Relaxed structures from a DFT study of an N vacancy near the interface of pseudomorphic Al0.5Ga0.5N on GaN(0001)

They can include metastable forms and reference structures, such as a clean host or a free molecule. Learned potentials proposed many of the starting structures, and made any amorphous part.

A periodic cell (Al40Ga120N159, charge -3), relaxed in r2SCAN:
319
Lattice="12.7344 0 0 0 11.0283 0 0 0 25.6158" pbc="T T T"
N 0.002 1.841 0.714
N 3.183 1.838 0.668
N 6.37 1.841 0.717
N 9.55 1.838 0.669
N 1.591 4.596 0.668
N 4.779 4.598 0.716
N 7.959 4.596 0.669
N 11.145 4.598 0.714
N 3.187 7.356 0.715
N 6.367 7.353 0.669
N 9.553 7.355 0.717
N 12.733 7.353 0.669
N 1.594 10.112 0.713
N 4.775 10.11 0.668
N 7.962 10.112 0.719
N 11.141 10.11 0.67
Ga 1.598 0.924 1.346
Ga 4.771 0.917 1.335
Ga 11.138 0.918 1.336
Ga 0.007 3.681 1.346
Ga 3.18 3.674 1.334
Ga 6.376 3.681 1.348
Ga 9.547 3.674 1.336
Ga 1.587 6.432 1.334
Ga 4.783 6.439 1.347
Ga 7.955 6.431 1.337
Ga 11.149 6.438 1.347
Ga 3.19 9.197 1.347
Ga 6.363 9.189 1.337
Ga 12.73 9.19 1.335
Ga 7.967 0.924 1.351
Ga 9.558 9.195 1.351
N 1.6 0.925 3.293
N 4.783 0.923 3.288
N 7.97 0.925 3.3
N 11.147 0.923 3.29
N 0.01 3.682 3.294
N 3.191 3.679 3.287
N 6.381 3.682 3.297
N 9.558 3.679 3.289
N 1.597 6.439 3.287
N 4.787 6.441 3.294
N 7.966 6.436 3.291
N 11.151 6.439 3.295
N 0.004 9.196 3.288
N 3.193 9.2 3.295
N 6.374 9.194 3.291
N 9.561 9.196 3.3
Ga 0.006 1.842 3.934
Ga 3.192 1.841 3.934
Ga 6.375 1.842 3.936
Ga 9.561 1.844 3.944
Ga 1.602 4.602 3.934
Ga 4.786 4.601 3.929
Ga 7.972 4.6 3.942
Ga 11.15 4.6 3.934
Ga 0.006 7.36 3.936
Ga 3.193 7.36 3.929
Ga 6.379 7.358 3.94
Ga 9.559 7.356 3.939
Ga 1.597 10.115 3.936
Ga 4.785 10.115 3.939
Ga 7.967 10.113 3.939
Ga 11.151 10.117 3.944
N 0.01 1.846 5.885
N 3.194 1.84 5.884
N 6.38 1.845 5.891
N 9.564 1.848 5.898
N 1.609 4.607 5.884
N 4.796 4.606 5.88
N 7.979 4.603 5.895
N 11.156 4.604 5.886
N 0.005 7.365 5.886
N 3.201 7.368 5.881
N 6.383 7.361 5.893
N 9.566 7.359 5.894
N 1.6 10.121 5.891
N 4.788 10.118 5.892
N 7.972 10.116 5.894
N 11.153 10.121 5.898
Ga 1.598 0.931 6.539
Ga 4.787 0.928 6.532
Ga 7.973 0.926 6.536
Ga 11.159 0.931 6.545
Ga 0.014 3.685 6.526
Ga 3.207 3.68 6.51
Ga 6.386 3.684 6.531
Ga 9.572 3.686 6.543
Ga 4.788 6.443 6.527
Ga 7.976 6.441 6.537
Ga 11.157 6.436 6.54
Ga 1.605 6.454 6.511
Ga 0.011 9.201 6.537
Ga 3.193 9.205 6.533
Ga 6.38 9.199 6.534
Ga 9.565 9.196 6.54
N 1.597 0.94 8.496
N 4.791 0.931 8.488
N 7.976 0.924 8.494
N 11.167 0.938 8.5
N 0.033 3.693 8.471
N 3.227 3.676 8.451
N 6.397 3.685 8.487
N 9.587 3.687 8.499
N 4.793 6.447 8.483
N 7.982 6.442 8.493
N 11.165 6.43 8.498
N 1.611 6.473 8.452
N 0.015 9.205 8.493
N 3.194 9.216 8.49
N 6.382 9.199 8.49
N 9.57 9.193 8.499
Ga 6.382 1.846 9.127
Ga 9.569 1.848 9.133
Ga 3.194 1.851 9.122
Ga 1.639 4.625 9.055
Ga 4.8 4.605 9.115
Ga 7.991 4.602 9.128
Ga 0.016 7.363 9.124
Ga 3.199 7.374 9.116
Ga 6.388 7.36 9.123
Ga 9.579 7.351 9.142
Ga 1.598 10.134 9.14
Ga 4.791 10.123 9.125
Ga 7.976 10.113 9.132
Ga 11.16 10.126 9.132
Ga 0.016 1.88 9.167
Ga 11.191 4.59 9.166
N 1.725 4.678 10.948
N 6.374 1.842 11.089
N 9.557 1.84 11.084
N 0.001 1.91 11.124
N 3.185 1.851 11.081
N 4.821 4.61 11.073
N 7.996 4.598 11.081
N 11.211 4.568 11.122
N 9.582 7.338 11.105
N 0.012 7.361 11.082
N 3.213 7.398 11.075
N 6.393 7.362 11.081
N 1.587 10.144 11.105
N 4.791 10.129 11.082
N 7.972 10.105 11.094
N 11.154 10.123 11.085
Ga 4.771 0.936 11.721
Ga 7.97 0.92 11.714
Ga 11.158 0.941 11.734
Ga 1.563 0.972 11.747
Ga 3.213 3.7 11.682
Ga 6.4 3.685 11.708
Ga 9.593 3.676 11.732
Ga 4.791 6.449 11.698
Ga 7.978 6.43 11.724
Ga 11.178 6.391 11.748
Ga 1.624 6.458 11.683
Ga 0.001 9.194 11.726
Ga 3.187 9.228 11.712
Ga 6.372 9.196 11.721
Ga 9.572 9.183 11.719
Ga 0.2 3.795 11.89
N 11.035 0.835 13.688
N 4.708 0.909 13.693
N 7.955 0.909 13.674
N 1.513 1.029 13.709
N 9.454 3.621 13.688
N 3.182 3.667 13.661
N 6.387 3.691 13.667
N 11.208 6.315 13.71
N 7.921 6.4 13.697
N 1.586 6.459 13.661
N 4.805 6.466 13.659
N 9.576 9.147 13.678
N 6.319 9.17 13.694
N 12.684 9.151 13.698
N 3.188 9.254 13.671
Al 1.57 4.599 14.083
Ga 6.343 1.835 14.272
Al 9.515 1.812 14.267
Al 3.134 1.856 14.257
Ga 4.773 4.606 14.266
Al 7.946 4.582 14.268
Ga 9.581 7.275 14.281
Al 12.729 7.314 14.26
Ga 3.184 7.384 14.265
Al 6.367 7.35 14.263
Al 4.758 10.122 14.265
Ga 7.957 10.082 14.275
Al 11.121 10.076 14.27
Ga 1.542 10.162 14.275
Ga 12.512 2.003 14.352
Ga 11.203 4.317 14.355
N 1.497 4.545 16.051
N 3.126 1.812 16.16
N 6.374 1.848 16.24
N 9.49 1.802 16.175
N 4.778 4.608 16.233
N 7.896 4.565 16.17
N 6.319 7.325 16.163
N 12.683 7.319 16.163
N 3.197 7.36 16.232
N 9.563 7.354 16.247
N 1.605 10.115 16.241
N 4.725 10.085 16.165
N 7.972 10.113 16.243
N 11.088 10.067 16.173
N 0.001 1.807 16.33
N 11.119 4.61 16.332
Al 1.575 0.905 16.802
Ga 4.743 0.913 16.795
Al 7.939 0.909 16.797
Ga 11.103 0.887 16.822
Ga 3.128 3.672 16.757
Al 6.343 3.671 16.794
Ga 9.506 3.655 16.822
Al 12.697 3.654 16.783
Ga 1.561 6.394 16.756
Al 4.761 6.429 16.789
Ga 7.936 6.416 16.801
Al 11.126 6.424 16.804
Al 3.168 9.183 16.789
Ga 6.341 9.178 16.798
Al 9.536 9.174 16.797
Ga 12.713 9.171 16.797
N 1.622 0.925 18.703
N 7.973 0.929 18.696
N 0.027 3.691 18.693
N 3.127 3.654 18.737
N 6.381 3.689 18.692
N 1.546 6.397 18.736
N 4.797 6.447 18.686
N 11.163 6.456 18.706
N 3.205 9.2 18.687
N 9.568 9.2 18.696
N 4.727 0.894 18.761
N 11.084 0.884 18.785
N 9.491 3.642 18.786
N 7.91 6.405 18.767
N 6.319 9.163 18.763
N 12.69 9.163 18.764
Al 3.164 1.833 19.319
Ga 6.357 1.835 19.326
Al 9.525 1.823 19.338
Ga 12.729 1.833 19.313
Al 1.571 4.584 19.322
Ga 4.759 4.591 19.314
Al 7.934 4.584 19.332
Ga 11.136 4.592 19.314
Ga 3.173 7.345 19.312
Al 6.347 7.342 19.324
Ga 9.543 7.348 19.331
Al 12.721 7.34 19.32
Ga 1.587 10.104 19.327
Al 4.755 10.1 19.322
Ga 7.951 10.104 19.328
Al 11.123 10.093 19.332
N 3.139 1.817 21.213
N 9.501 1.809 21.228
N 1.547 4.57 21.215
N 7.908 4.57 21.223
N 6.32 7.327 21.217
N 12.694 7.324 21.214
N 4.728 10.084 21.215
N 11.097 10.078 21.223
N 0.021 1.85 21.284
N 6.387 1.851 21.29
N 4.794 4.608 21.281
N 11.163 4.607 21.285
N 3.204 7.364 21.28
N 9.57 7.365 21.294
N 1.614 10.121 21.29
N 7.979 10.121 21.291
Al 1.587 0.918 21.852
Ga 4.754 0.91 21.855
Al 7.952 0.916 21.862
Ga 11.125 0.907 21.855
Ga 3.164 3.667 21.856
Al 6.359 3.674 21.857
Ga 9.532 3.667 21.855
Al 12.728 3.673 21.851
Ga 1.575 6.422 21.856
Al 4.769 6.431 21.853
Ga 7.938 6.423 21.859
Al 11.139 6.429 21.853
Al 3.179 9.187 21.855
Ga 6.347 9.18 21.856
Al 9.545 9.187 21.861
Ga 12.717 9.177 21.857
N 1.625 0.939 23.745
N 0.032 3.696 23.745
N 6.397 3.695 23.749
N 4.807 6.452 23.746
N 11.175 6.453 23.747
N 3.216 9.208 23.747
N 4.735 0.897 23.812
N 7.989 0.937 23.752
N 11.103 0.897 23.812
N 3.144 3.654 23.812
N 9.511 3.654 23.812
N 1.553 6.411 23.812
N 7.919 6.411 23.814
N 6.327 9.168 23.813
N 9.582 9.21 23.752
N 12.695 9.168 23.813
Ga 0.001 1.84 24.383
Al 3.176 1.835 24.391
Ga 6.367 1.84 24.387
Al 9.544 1.835 24.392
Al 1.584 4.591 24.391
Ga 4.776 4.597 24.386
Al 7.951 4.591 24.392
Ga 11.144 4.596 24.384
Al 6.359 7.349 24.392
Al 12.727 7.349 24.392
Ga 3.185 7.354 24.385
Ga 9.553 7.353 24.386
Ga 1.593 10.111 24.383
Al 4.768 10.106 24.392
Ga 7.96 10.11 24.389
Al 11.136 10.106 24.393

A periodic cell (Al40Ga120N159, charge -4, net moment 1 μB), relaxed in r2SCAN:
319
Lattice="12.7344 0 0 0 11.0283 0 0 0 25.6158" pbc="T T T"
N 0 1.839 0.708
N 3.18 1.836 0.664
N 6.367 1.839 0.716
N 9.546 1.837 0.665
N 1.587 4.593 0.662
N 4.776 4.596 0.713
N 7.954 4.595 0.667
N 11.142 4.596 0.709
N 3.184 7.353 0.713
N 6.363 7.352 0.669
N 9.549 7.354 0.714
N 12.73 7.351 0.664
N 1.592 10.11 0.71
N 4.773 10.108 0.669
N 7.958 10.11 0.719
N 11.137 10.108 0.667
Ga 1.595 0.922 1.339
Ga 4.769 0.916 1.331
Ga 7.963 0.923 1.346
Ga 11.135 0.917 1.328
Ga 0.003 3.679 1.338
Ga 3.176 3.673 1.327
Ga 6.372 3.679 1.344
Ga 9.544 3.673 1.328
Ga 1.584 6.43 1.326
Ga 4.779 6.437 1.343
Ga 7.952 6.43 1.333
Ga 11.146 6.436 1.34
Ga 3.187 9.194 1.342
Ga 6.36 9.187 1.336
Ga 9.555 9.193 1.346
Ga 12.727 9.188 1.327
N 1.597 0.922 3.287
N 4.78 0.919 3.284
N 7.965 0.922 3.295
N 11.143 0.921 3.281
N 0.005 3.68 3.286
N 3.187 3.677 3.28
N 6.375 3.679 3.293
N 9.552 3.677 3.282
N 1.594 6.436 3.28
N 4.783 6.438 3.291
N 7.96 6.435 3.287
N 11.146 6.437 3.288
N 0.001 9.194 3.28
N 3.19 9.196 3.291
N 6.37 9.191 3.29
N 9.555 9.194 3.295
Ga 0.003 1.84 3.928
Ga 3.189 1.838 3.93
Ga 6.371 1.84 3.937
Ga 9.556 1.842 3.937
Ga 1.597 4.598 3.928
Ga 4.782 4.598 3.929
Ga 7.965 4.598 3.939
Ga 11.145 4.598 3.928
Ga 0.002 7.358 3.928
Ga 3.188 7.356 3.928
Ga 6.373 7.355 3.941
Ga 9.553 7.355 3.936
Ga 1.594 10.111 3.931
Ga 4.78 10.113 3.94
Ga 7.962 10.112 3.939
Ga 11.147 10.114 3.937
N 0.007 1.841 5.874
N 3.193 1.836 5.874
N 6.376 1.844 5.888
N 9.558 1.844 5.884
N 1.603 4.602 5.873
N 4.79 4.602 5.876
N 7.968 4.601 5.887
N 11.148 4.602 5.875
N 0.002 7.363 5.872
N 3.196 7.361 5.874
N 6.375 7.358 5.891
N 9.555 7.36 5.886
N 1.598 10.112 5.88
N 4.784 10.114 5.889
N 7.966 10.116 5.891
N 11.148 10.116 5.885
Ga 1.598 0.924 6.531
Ga 4.784 0.925 6.537
Ga 7.97 0.927 6.542
Ga 11.152 0.927 6.537
Ga 0.007 3.681 6.522
Ga 3.2 3.676 6.512
Ga 6.378 3.683 6.54
Ga 9.562 3.682 6.537
Ga 1.598 6.448 6.511
Ga 4.781 6.437 6.534
Ga 7.968 6.438 6.54
Ga 11.15 6.438 6.532
Ga 0.005 9.197 6.535
Ga 3.189 9.196 6.535
Ga 6.375 9.196 6.54
Ga 9.56 9.197 6.541
N 3.216 3.669 8.443
N 1.599 6.463 8.441
N 1.605 0.926 8.472
N 4.793 0.923 8.483
N 7.974 0.928 8.493
N 11.155 0.932 8.477
N 0.018 3.686 8.454
N 6.387 3.684 8.489
N 9.568 3.682 8.477
N 4.784 6.438 8.484
N 7.971 6.439 8.487
N 11.153 6.443 8.473
N 0.007 9.203 8.479
N 3.195 9.198 8.483
N 6.379 9.196 8.49
N 9.564 9.201 8.491
Ga 3.193 1.846 9.127
Ga 6.38 1.845 9.139
Ga 0.016 1.861 9.147
Ga 9.574 1.852 9.144
Ga 1.623 4.613 9.071
Ga 4.783 4.594 9.134
Ga 7.986 4.599 9.142
Ga 11.17 4.599 9.146
Ga 0.01 7.36 9.128
Ga 3.184 7.355 9.133
Ga 6.377 7.355 9.133
Ga 9.567 7.358 9.139
Ga 1.598 10.12 9.136
Ga 4.784 10.116 9.135
Ga 7.971 10.118 9.14
Ga 11.159 10.13 9.143
N 1.701 4.655 10.949
N 3.199 1.841 11.066
N 6.381 1.843 11.091
N 0.022 1.856 11.065
N 9.576 1.854 11.088
N 4.802 4.593 11.08
N 7.988 4.603 11.089
N 11.168 4.606 11.063
N 0.008 7.36 11.066
N 3.195 7.365 11.078
N 6.377 7.361 11.083
N 9.553 7.37 11.082
N 1.599 10.107 11.078
N 4.787 10.12 11.084
N 7.965 10.123 11.091
N 11.158 10.13 11.09
Ga 1.588 0.934 11.74
Ga 4.775 0.932 11.734
Ga 7.989 0.942 11.727
Ga 3.171 3.688 11.728
Ga 6.391 3.688 11.725
Ga 1.592 6.411 11.727
Ga 4.776 6.431 11.712
Ga 7.973 6.441 11.732
Ga 11.156 6.421 11.74
Ga 0.008 9.186 11.736
Ga 3.188 9.192 11.725
Ga 6.374 9.198 11.73
Ga 9.571 9.207 11.727
Ga 11.194 0.96 11.758
Ga 9.613 3.7 11.758
Ga 0.141 3.756 11.903
N 1.697 0.82 13.66
N 4.763 0.898 13.7
N 11.162 0.939 13.714
N 8.014 0.97 13.68
N 3.142 3.642 13.676
N 6.414 3.707 13.676
N 9.562 3.689 13.713
N 1.535 6.391 13.678
N 4.807 6.437 13.665
N 7.915 6.43 13.698
N 11.103 6.559 13.662
N 3.241 9.157 13.674
N 6.343 9.177 13.698
N 12.704 9.164 13.701
N 9.574 9.264 13.677
Al 1.248 4.391 14.158
Al 3.154 1.832 14.256
Ga 6.378 1.853 14.275
Al 9.611 1.879 14.279
Ga 0.143 2.034 14.314
Ga 4.738 4.575 14.264
Al 7.995 4.602 14.27
Ga 11.376 4.613 14.314
Ga 3.15 7.291 14.265
Al 6.353 7.347 14.266
Al 12.709 7.32 14.259
Ga 9.532 7.396 14.283
Ga 1.607 10.065 14.28
Al 4.769 10.102 14.266
Ga 7.962 10.144 14.279
Al 11.166 10.149 14.27
N 3.135 1.797 16.171
N 9.506 1.816 16.186
N 6.385 1.853 16.247
N 1.524 4.555 16.155
N 4.784 4.6 16.24
N 7.895 4.575 16.173
N 3.198 7.347 16.242
N 6.314 7.328 16.17
N 12.673 7.323 16.175
N 4.731 10.08 16.171
N 11.091 10.074 16.176
N 9.545 7.386 16.259
N 1.621 10.09 16.257
N 7.97 10.133 16.251
N 0.013 1.769 16.394
N 11.085 4.641 16.395
Al 12.685 3.649 16.718
Al 1.583 0.886 16.819
Ga 4.75 0.912 16.791
Al 7.954 0.927 16.798
Ga 11.122 0.894 16.82
Ga 3.125 3.667 16.76
Al 6.346 3.678 16.789
Ga 9.513 3.675 16.821
Ga 1.554 6.386 16.763
Al 4.757 6.418 16.787
Ga 7.936 6.423 16.8
Al 11.11 6.44 16.823
Al 3.177 9.164 16.792
Ga 6.348 9.181 16.796
Al 9.538 9.196 16.8
Ga 12.715 9.171 16.796
N 1.64 0.913 18.728
N 7.974 0.933 18.704
N 0.018 3.689 18.69
N 6.382 3.691 18.697
N 4.798 6.443 18.694
N 11.157 6.479 18.731
N 3.214 9.194 18.699
N 9.566 9.21 18.706
N 4.737 0.891 18.768
N 11.074 0.882 18.805
N 3.136 3.646 18.759
N 9.478 3.639 18.805
N 1.543 6.408 18.762
N 7.908 6.408 18.775
N 6.323 9.163 18.769
N 12.69 9.169 18.776
Al 3.174 1.83 19.323
Ga 6.36 1.838 19.321
Al 9.526 1.826 19.341
Ga 12.73 1.836 19.28
Al 1.563 4.579 19.299
Ga 4.758 4.587 19.312
Al 7.933 4.585 19.333
Ga 11.135 4.593 19.281
Ga 3.171 7.339 19.312
Al 6.346 7.341 19.322
Al 12.721 7.348 19.326
Ga 9.537 7.357 19.333
Ga 1.593 10.098 19.327
Al 4.759 10.099 19.321
Ga 7.951 10.111 19.326
Al 11.124 10.099 19.335
N 3.144 1.814 21.224
N 9.499 1.81 21.239
N 1.547 4.569 21.212
N 7.904 4.574 21.231
N 6.318 7.329 21.221
N 12.692 7.327 21.227
N 4.73 10.084 21.221
N 11.096 10.076 21.234
N 0.022 1.848 21.281
N 6.388 1.853 21.295
N 4.795 4.609 21.29
N 11.16 4.61 21.282
N 3.206 7.363 21.29
N 9.564 7.369 21.303
N 1.616 10.116 21.3
N 7.977 10.124 21.298
Al 1.584 0.918 21.841
Ga 11.129 0.91 21.843
Ga 3.161 3.668 21.845
Ga 9.534 3.671 21.843
Al 12.724 3.671 21.832
Ga 1.574 6.418 21.845
Al 11.136 6.427 21.843
Ga 4.757 0.91 21.852
Al 7.951 0.918 21.861
Al 6.357 3.675 21.856
Al 4.768 6.429 21.851
Ga 7.936 6.425 21.856
Al 3.179 9.184 21.853
Ga 6.347 9.181 21.853
Al 9.543 9.189 21.861
Ga 12.718 9.177 21.855
N 1.623 0.937 23.744
N 0.03 3.695 23.739
N 4.806 6.451 23.749
N 11.172 6.452 23.746
N 4.735 0.895 23.815
N 7.986 0.936 23.756
N 11.102 0.896 23.811
N 3.142 3.654 23.811
N 6.395 3.694 23.752
N 9.508 3.655 23.811
N 1.552 6.41 23.811
N 7.916 6.411 23.818
N 3.216 9.207 23.75
N 6.326 9.167 23.815
N 9.579 9.21 23.756
N 12.694 9.168 23.817
Ga -0.001 1.84 24.371
Al 3.174 1.834 24.383
Ga 6.365 1.839 24.383
Al 9.543 1.835 24.383
Al 1.581 4.59 24.381
Ga 4.773 4.595 24.379
Al 7.95 4.591 24.387
Ga 11.142 4.595 24.372
Al 6.357 7.348 24.39
Al 12.725 7.347 24.383
Ga 3.182 7.351 24.378
Ga 9.55 7.352 24.379
Ga 1.592 10.111 24.375
Al 4.767 10.104 24.389
Ga 7.957 10.11 24.385
Al 11.134 10.107 24.387

A periodic cell (Al40Ga120N159, charge -3), relaxed in r2SCAN:
319
Lattice="12.7344 0 0 0 11.0283 0 0 0 25.6158" pbc="T T T"
N 0 1.84 0.713
N 3.18 1.837 0.669
N 6.366 1.84 0.716
N 9.547 1.837 0.666
N 1.588 4.594 0.667
N 4.774 4.597 0.716
N 7.954 4.595 0.668
N 11.142 4.597 0.714
N 3.183 7.354 0.716
N 6.363 7.352 0.668
N 9.55 7.354 0.714
N 12.731 7.352 0.668
N 1.592 10.111 0.716
N 4.771 10.108 0.671
N 7.958 10.111 0.715
N 11.139 10.109 0.665
Ga 1.595 0.923 1.349
Ga 4.766 0.917 1.337
Ga 7.962 0.923 1.347
Ga 11.135 0.917 1.333
Ga 0.003 3.68 1.347
Ga 3.175 3.673 1.336
Ga 6.369 3.68 1.348
Ga 9.542 3.674 1.333
Ga 1.584 6.43 1.335
Ga 4.778 6.437 1.349
Ga 7.95 6.431 1.333
Ga 11.146 6.438 1.347
Ga 6.359 9.188 1.336
Ga 9.554 9.196 1.346
Ga 12.726 9.189 1.335
Ga 3.186 9.194 1.351
N 1.586 0.926 3.298
N 4.764 0.923 3.292
N 7.952 0.925 3.295
N 11.134 0.923 3.285
N 3.172 3.679 3.29
N 6.357 3.682 3.296
N 9.539 3.68 3.286
N 12.728 3.683 3.295
N 1.583 6.437 3.288
N 4.768 6.439 3.299
N 7.947 6.439 3.286
N 11.137 6.442 3.295
N 3.177 9.197 3.3
N 6.357 9.195 3.29
N 9.546 9.2 3.294
N 12.726 9.197 3.289
Ga 3.174 1.845 3.946
Ga 6.357 1.843 3.936
Ga 9.544 1.842 3.935
Ga 12.725 1.843 3.936
Ga 1.583 4.602 3.94
Ga 4.762 4.6 3.939
Ga 7.948 4.602 3.933
Ga 11.132 4.601 3.931
Ga 3.172 7.357 3.94
Ga 6.357 7.359 3.939
Ga 9.54 7.361 3.93
Ga 12.73 7.361 3.937
Ga 1.583 10.117 3.941
Ga 4.767 10.116 3.942
Ga 7.949 10.115 3.935
Ga 11.136 10.118 3.94
N 3.166 1.85 5.9
N 6.35 1.847 5.89
N 9.538 1.842 5.886
N 12.719 1.85 5.888
N 1.574 4.606 5.891
N 4.752 4.604 5.894
N 7.935 4.608 5.883
N 11.123 4.608 5.884
N 3.164 7.361 5.895
N 6.348 7.363 5.892
N 9.53 7.37 5.881
N 12.726 7.367 5.887
N 1.577 10.124 5.897
N 4.759 10.119 5.896
N 7.942 10.12 5.889
N 11.131 10.124 5.893
Ga 1.571 0.934 6.549
Ga 4.758 0.929 6.538
Ga 7.944 0.93 6.533
Ga 11.133 0.934 6.543
Ga 3.16 3.688 6.545
Ga 6.345 3.686 6.531
Ga 9.526 3.683 6.513
Ga 12.716 3.687 6.531
Ga 1.575 6.439 6.541
Ga 4.756 6.443 6.537
Ga 7.943 6.446 6.527
Ga 11.126 6.455 6.514
Ga 3.166 9.2 6.54
Ga 6.352 9.201 6.534
Ga 9.537 9.207 6.533
Ga 12.721 9.204 6.537
N 1.562 0.943 8.509
N 4.756 0.929 8.493
N 7.942 0.934 8.489
N 11.138 0.945 8.499
N 3.147 3.691 8.504
N 6.336 3.688 8.487
N 9.509 3.681 8.456
N 12.7 3.698 8.48
N 1.569 6.435 8.499
N 4.752 6.445 8.495
N 7.94 6.45 8.48
N 11.121 6.474 8.458
N 3.163 9.199 8.498
N 6.351 9.203 8.49
N 9.538 9.219 8.49
N 12.719 9.209 8.491
Ga 3.164 1.85 9.137
Ga 6.348 1.849 9.129
Ga 9.539 1.853 9.125
Ga 4.743 4.604 9.131
Ga 7.933 4.61 9.113
Ga 11.092 4.628 9.068
Ga 3.155 7.358 9.139
Ga 6.347 7.364 9.123
Ga 9.529 7.378 9.116
Ga 12.717 7.369 9.124
Ga 1.571 10.129 9.137
Ga 4.757 10.119 9.13
Ga 7.942 10.126 9.128
Ga 11.134 10.137 9.139
Ga 12.712 1.884 9.178
Ga 1.544 4.598 9.162
N 11.014 4.675 10.972
N 3.173 1.844 11.089
N 6.35 1.846 11.09
N 9.546 1.854 11.079
N 1.522 4.583 11.131
N 4.734 4.6 11.089
N 7.91 4.617 11.066
N 3.148 7.348 11.102
N 6.342 7.365 11.081
N 9.509 7.401 11.072
N 12.721 7.369 11.079
N 1.573 10.128 11.092
N 4.759 10.114 11.089
N 7.938 10.13 11.088
N 11.142 10.149 11.098
N 12.717 1.927 11.151
Ga 1.57 0.946 11.742
Ga 4.76 0.923 11.73
Ga 7.958 0.94 11.713
Ga 3.14 3.676 11.732
Ga 6.338 3.688 11.71
Ga 9.506 3.698 11.692
Ga 4.753 6.438 11.714
Ga 7.938 6.45 11.711
Ga 11.102 6.475 11.684
Ga 3.163 9.193 11.722
Ga 6.354 9.2 11.723
Ga 9.545 9.23 11.716
Ga 12.724 9.202 11.729
Ga 11.157 0.966 11.773
Ga 1.555 6.414 11.75
Ga 12.555 3.81 11.859
N 11.141 6.522 13.637
N 1.708 0.847 13.673
N 4.777 0.882 13.702
N 8.02 0.947 13.67
N 11.199 0.964 13.731
N 3.204 3.628 13.696
N 6.415 3.694 13.667
N 9.499 3.662 13.662
N 1.533 6.312 13.722
N 4.813 6.437 13.672
N 7.926 6.427 13.685
N 3.231 9.151 13.678
N 6.349 9.17 13.695
N 12.719 9.157 13.7
N 9.599 9.251 13.672
Ga 11.25 4.572 14.028
Al 3.207 1.807 14.274
Ga 6.394 1.837 14.273
Al 9.604 1.854 14.258
Al 1.581 4.415 14.323
Ga 4.796 4.584 14.278
Al 7.976 4.602 14.255
Ga 3.169 7.293 14.281
Al 6.369 7.349 14.263
Al 12.728 7.327 14.258
Ga 9.548 7.382 14.267
Ga 1.614 10.071 14.287
Al 4.781 10.087 14.267
Ga 7.973 10.125 14.275
Al 11.183 10.153 14.267
Ga 0.239 2.026 14.355
N 11.231 4.582 16.127
N 3.171 1.796 16.181
N 6.417 1.846 16.241
N 9.539 1.808 16.161
N 1.596 4.568 16.216
N 4.829 4.597 16.247
N 7.948 4.569 16.156
N 3.229 7.348 16.246
N 6.345 7.322 16.165
N 12.719 7.319 16.159
N 9.592 7.357 16.234
N 4.757 10.074 16.169
N 8.003 10.119 16.243
N 11.123 10.071 16.166
N 1.644 10.092 16.257
N 0.057 1.785 16.352
Ga 9.596 3.671 16.744
Al 11.168 6.396 16.743
Al 1.622 0.881 16.829
Ga 4.79 0.899 16.802
Al 7.987 0.917 16.791
Ga 11.154 0.892 16.801
Al 0.029 3.636 16.768
Ga 3.205 3.648 16.815
Al 6.399 3.668 16.793
Ga 1.597 6.416 16.803
Al 4.794 6.418 16.798
Ga 7.967 6.418 16.791
Ga 0.004 9.168 16.798
Al 3.206 9.168 16.8
Ga 6.376 9.175 16.799
Al 9.572 9.178 16.79
N 1.659 0.913 18.724
N 8.01 0.929 18.69
N 0.046 3.687 18.686
N 6.421 3.685 18.691
N 9.542 3.651 18.731
N 4.826 6.44 18.696
N 11.19 6.43 18.659
N 3.238 9.192 18.699
N 9.599 9.196 18.689
N 4.764 0.886 18.768
N 11.114 0.881 18.777
N 3.172 3.64 18.778
N 1.572 6.406 18.771
N 7.939 6.404 18.757
N 6.35 9.16 18.764
N 12.712 9.156 18.767
Ga 0.021 1.827 19.305
Al 3.201 1.819 19.338
Ga 6.393 1.831 19.325
Al 9.562 1.83 19.315
Al 1.598 4.579 19.317
Ga 4.802 4.587 19.329
Al 7.978 4.58 19.31
Ga 11.167 4.585 19.314
Al 0.001 7.332 19.315
Ga 3.204 7.341 19.33
Al 6.378 7.338 19.324
Ga 9.577 7.339 19.309
Ga 1.614 10.089 19.334
Al 4.786 10.093 19.329
Ga 7.983 10.103 19.322
Al 11.149 10.094 19.327
N 3.162 1.808 21.228
N 9.522 1.814 21.212
N 1.566 4.564 21.214
N 7.936 4.565 21.207
N 6.342 7.323 21.217
N 12.703 7.319 21.212
N 4.75 10.079 21.221
N 11.115 10.077 21.22
N 0.041 1.847 21.282
N 6.41 1.849 21.289
N 4.82 4.606 21.291
N 11.183 4.605 21.282
N 3.225 7.36 21.293
N 9.593 7.36 21.278
N 1.632 10.112 21.296
N 8.001 10.12 21.287
Ga 11.143 0.908 21.847
Al 0.013 3.668 21.85
Ga 7.961 6.418 21.849
Al 1.603 0.912 21.853
Ga 4.779 0.905 21.86
Al 7.975 0.915 21.854
Ga 3.184 3.663 21.856
Al 6.384 3.671 21.855
Ga 9.552 3.664 21.853
Ga 1.588 6.417 21.852
Al 4.79 6.428 21.858
Al 11.154 6.425 21.854
Al 3.198 9.182 21.861
Ga 6.369 9.177 21.856
Al 9.564 9.182 21.853
Ga 12.732 9.172 21.855
N 1.632 0.935 23.747
N 8.001 0.936 23.747
N 0.041 3.693 23.744
N 6.41 3.693 23.747
N 4.817 6.45 23.75
N 11.183 6.45 23.746
N 9.591 9.205 23.746
N 4.746 0.894 23.816
N 11.111 0.895 23.807
N 3.153 3.653 23.813
N 9.52 3.653 23.81
N 1.56 6.409 23.81
N 7.929 6.409 23.808
N 3.225 9.207 23.752
N 6.337 9.166 23.813
N 12.703 9.165 23.812
Ga 0.009 1.837 24.382
Al 3.183 1.832 24.391
Ga 6.378 1.838 24.386
Al 9.552 1.833 24.389
Al 1.591 4.589 24.39
Ga 4.785 4.594 24.385
Al 7.96 4.59 24.391
Ga 11.152 4.594 24.383
Al 0 7.346 24.391
Al 6.368 7.346 24.391
Ga 3.192 7.351 24.386
Ga 9.56 7.351 24.384
Ga 1.6 10.108 24.385
Al 4.776 10.103 24.395
Ga 7.969 10.108 24.384
Al 11.142 10.104 24.388
